Relaxed surfaces of GaAl4N5 (I-4m2)

Miller indices refer to the conventional cell with roughly a = 3.1 Å, c = 21.9 Å. A slab's termination, or an adsorbate's site, needn't be the most stable one. Unless it was free, the lattice is the bulk crystal's, which may come from another functional.

A (1 1 10) slab (28 Al, 7 Ga and 35 N atoms), relaxed in r2SCAN:
70
Lattice="4.3984 0 0 0 15.5347 0 0 0 23.3546" pbc="T T F"
N 1.177 15.47 6.931
N 1.115 3.137 7.034
N 1.176 12.371 7.034
N 1.163 6.196 7.079
N 1.168 9.28 7.07
Ga 2.011 1.547 7.17
Al 2.035 4.653 7.239
Al 2.037 10.824 7.226
Al 2.037 13.923 7.176
Al 2.035 7.736 7.25
Al 0.012 3.102 8.538
Al 0.016 6.187 8.546
Al 0.019 9.276 8.538
Al 0.022 12.366 8.495
N 3.347 13.91 8.493
Ga 0.021 15.514 8.492
N 3.326 1.57 8.584
N 3.326 4.643 8.579
N 3.333 7.732 8.585
N 3.337 10.822 8.561
N 1.117 0.013 10.142
Al 2.218 1.547 10.139
N 1.113 3.088 10.123
Al 2.213 4.633 10.145
N 1.113 6.177 10.136
Al 2.216 7.721 10.149
N 1.117 9.267 10.127
Al 2.22 10.81 10.123
N 1.119 12.346 10.072
Ga 2.22 13.95 10.119
N 3.325 10.79 11.646
N 3.322 1.533 11.674
Al 0.023 3.078 11.672
N 3.32 4.622 11.677
Al 0.023 6.167 11.682
N 3.322 7.711 11.681
Al 0.026 9.254 11.673
Ga 0.03 12.389 11.677
N 3.325 13.989 11.708
Al 0.026 15.525 11.682
Al 2.216 1.523 13.206
N 1.113 3.067 13.219
Al 2.213 4.611 13.21
N 1.113 6.156 13.231
Al 2.218 7.698 13.215
N 1.117 9.231 13.213
Ga 2.22 10.829 13.236
Al 2.22 13.969 13.232
N 1.117 15.512 13.228
N 1.119 12.432 13.283
N 3.333 1.512 14.769
Al 0.016 3.057 14.808
N 3.326 4.601 14.775
Al 0.012 6.142 14.816
N 3.326 7.674 14.771
N 3.337 13.956 14.794
Al 0.019 15.503 14.817
Ga 0.021 9.265 14.863
N 3.347 10.869 14.862
Al 0.022 12.413 14.859
Al 2.035 1.508 16.104
Al 2.035 4.591 16.116
Al 2.037 13.955 16.129
Ga 2.011 7.697 16.184
Al 2.037 10.856 16.179
N 1.163 3.049 16.276
N 1.115 6.107 16.321
N 1.176 12.408 16.32
N 1.168 15.499 16.285
N 1.177 9.309 16.423

A (100) slab (28 Al, 7 Ga and 35 N atoms), relaxed in r2SCAN:
70
Lattice="3.1101 0 0 0 21.9468 0 0 0 23.2704" pbc="T T F"
N 1.555 9.75 6.925
N 1.555 1.142 6.972
N 1.555 5.425 7.011
N 1.555 14.233 7.006
N 1.555 18.529 7.006
Ga 0 0.192 7.153
Al 0 4.572 7.18
Al 0 8.909 7.155
Al 0 13.381 7.166
Al 0 17.682 7.178
Ga 1.555 10.944 8.447
Al 1.555 2.23 8.491
N 0 3.29 8.532
Al 1.555 6.567 8.485
N 0 7.635 8.519
N 0 12.09 8.504
Al 1.555 15.352 8.502
N 0 16.414 8.542
Al 1.555 19.69 8.46
N 0 20.753 8.483
N 1.555 1.147 10.074
Al 0 4.395 10.098
N 1.555 5.481 10.083
Al 0 8.728 10.09
N 1.555 9.796 10.066
Al 0 13.171 10.09
N 1.555 14.256 10.083
Al 0 17.532 10.096
N 1.555 18.624 10.077
Ga 0 21.929 10.082
Al 1.555 2.21 11.635
N 0 3.294 11.635
Al 1.555 6.561 11.635
N 0 7.644 11.635
Ga 1.555 10.939 11.635
N 0 12.099 11.635
Al 1.555 15.342 11.635
N 0 16.434 11.635
Al 1.555 19.695 11.635
N 0 20.768 11.635
N 1.555 1.147 13.196
Al 0 4.395 13.172
N 1.555 5.481 13.188
Al 0 8.728 13.181
N 1.555 9.796 13.205
Al 0 13.171 13.181
N 1.555 14.256 13.187
Al 0 17.532 13.174
N 1.555 18.624 13.194
Ga 0 21.929 13.188
N 0 3.29 14.738
N 0 16.414 14.728
Al 1.555 2.23 14.78
Al 1.555 6.567 14.785
N 0 7.635 14.751
Ga 1.555 10.944 14.823
N 0 12.09 14.767
Al 1.555 15.352 14.768
Al 1.555 19.69 14.81
N 0 20.753 14.787
Ga 0 0.192 16.117
Al 0 4.572 16.091
Al 0 8.909 16.116
Al 0 13.381 16.104
Al 0 17.682 16.092
N 1.555 1.142 16.299
N 1.555 5.425 16.26
N 1.555 9.75 16.346
N 1.555 14.233 16.264
N 1.555 18.529 16.265

A (101) slab (16 Al, 4 Ga and 20 N atoms), relaxed in r2SCAN with the first 16 atoms held:
40
Lattice="3.1101 0 0 -1.5551 11.083 0 0 0 25.7921" pbc="T T F"
Al 0 3.922 10.667
N 1.555 4.996 10.819
Al 0 8.217 11.276
N 1.555 9.276 11.426
Al 1.555 1.557 11.902
N 0 2.63 12.054
Al 1.555 5.852 12.511
N 0 6.926 12.663
Ga 1.555 10.21 13.129
N 1.555 0.279 13.292
Al 0 3.485 13.746
N 1.555 4.56 13.899
Al 0 7.78 14.355
N 1.555 8.84 14.505
Al 1.555 1.121 14.982
N 0 2.193 15.134
Ga 0 0.182 7.063
N 1.555 1.144 7.096
Al 0 4.519 7.798
N 1.555 5.399 7.759
N 1.555 9.649 8.16
Al 0 8.708 8.33
Al 1.555 2.014 8.753
N 0 3.052 8.941
Al 1.555 6.271 9.411
N 0 7.364 9.552
Ga 1.555 10.67 10.104
N 1.555 0.714 10.161
Al 1.555 5.451 15.604
N 0 6.491 15.713
Ga 1.555 9.739 16.292
N 0 10.904 16.349
Al 0 3.057 16.874
N 1.555 4.1 16.957
N 1.555 8.369 17.54
Al 0 7.407 17.574
Al 1.555 0.887 17.876
N 0 1.707 18.156
Al 1.555 5.182 18.489
N 0 5.966 18.764

A (118) slab (48 Al, 12 Ga and 60 N atoms), relaxed in r2SCAN:
120
Lattice="4.3984 0 0 0 28.1282 0 0 0 24.2354" pbc="T T F"
N 3.381 26.622 7.072
Ga 4.064 0.217 7.184
N 1.327 12.661 7.234
Al 4.218 25.078 7.441
N 1.215 9.487 7.533
N 3.367 23.508 7.46
Al 2.093 11.052 7.561
N 3.348 20.407 7.827
Al 4.21 21.97 7.809
N 1.199 6.38 7.881
Al 2.058 7.945 7.871
N 1.212 3.282 8.225
Al 2.057 4.853 8.217
N 3.326 17.323 8.207
Al 4.196 18.88 8.186
Al 2.18 1.78 8.422
N 1.105 0.257 8.524
Al 4.187 15.804 8.54
Ga 0.058 12.767 8.648
N 3.292 14.243 8.63
Ga 2.194 26.782 8.59
N 1.133 25.186 8.754
N 3.391 11.137 8.856
Al 2.203 23.643 8.911
Al 0.05 9.605 8.991
N 1.119 22.11 9.131
N 3.361 8.066 9.202
Al 0.039 6.519 9.336
Al 2.188 20.558 9.282
N 3.363 4.975 9.543
N 1.103 19.022 9.51
Al 0.05 3.422 9.675
Al 2.172 17.472 9.665
N 3.347 1.894 9.905
N 1.081 15.932 9.889
Al 0.025 0.361 10.098
Al 2.173 14.387 10.091
N 3.308 26.979 10.234
N 1.098 12.89 10.337
Ga 2.23 11.332 10.449
Ga 0.014 25.383 10.375
N 3.306 23.789 10.481
N 1.134 9.724 10.567
Al 0 22.26 10.69
Al 2.236 8.208 10.76
N 1.135 6.669 10.921
N 3.29 20.726 10.857
Al 2.237 5.134 11.097
Al 4.381 19.189 11.07
N 3.274 17.65 11.248
N 1.134 3.597 11.262
Al 2.232 2.068 11.446
Al 4.377 16.12 11.459
N 1.14 0.524 11.609
N 3.285 14.587 11.647
Al 4.394 13.057 11.84
Al 2.236 27.115 11.779
N 1.13 25.596 11.949
N 3.313 11.525 12.039
Ga 2.23 23.996 12.082
Ga 0.031 9.943 12.153
N 1.114 22.414 12.196
N 3.329 8.343 12.287
Al 2.195 20.882 12.396
Al 0.037 6.824 12.457
N 3.339 5.287 12.626
N 1.085 19.352 12.588
Al 0.033 3.743 12.79
Al 2.178 17.819 12.776
N 3.333 2.213 12.973
N 1.075 16.289 12.988
Al 0.038 0.677 13.138
Al 2.182 14.75 13.165
N 3.334 27.27 13.314
N 1.091 13.213 13.378
Al 2.2 11.679 13.545
Al 0.037 25.731 13.475
N 3.333 24.215 13.669
N 1.107 10.15 13.755
Ga 0.031 22.607 13.786
Ga 2.213 8.556 13.86
N 3.298 21.049 13.898
N 1.109 6.96 14.002
Al 2.224 5.449 14.138
Al 4.372 19.552 14.144
N 1.148 3.917 14.33
N 3.28 18.007 14.347
Al 2.25 2.389 14.56
Al 4.371 16.467 14.571
N 1.164 0.836 14.692
N 3.302 14.917 14.725
Al 2.238 27.42 14.9
Al 4.388 13.381 14.953
N 1.161 25.873 15.034
N 3.318 11.829 15.104
Al 2.249 24.334 15.244
Al 0.004 10.296 15.324
N 1.191 22.802 15.379
N 3.332 8.753 15.481
Ga 4.393 7.157 15.646
N 1.093 19.696 15.605
Ga 2.257 21.172 15.588
N 3.304 5.554 15.712
Al 1.988 18.135 15.695
Al 4.379 4.031 15.813
Al 4.256 0.958 16.019
N 3.411 2.529 16.011
Al 1.997 15.059 16.049
N 1.127 16.616 16.028
Al 2.011 11.969 16.426
N 1.149 13.532 16.408
Al 4.257 25.994 16.365
N 3.398 27.559 16.354
Al 4.292 22.887 16.675
N 3.414 24.452 16.703
Al 2.019 8.861 16.794
N 1.168 10.431 16.775
N 3.526 21.278 17.002
Ga 1.865 5.594 17.051
N 1.182 7.317 17.164
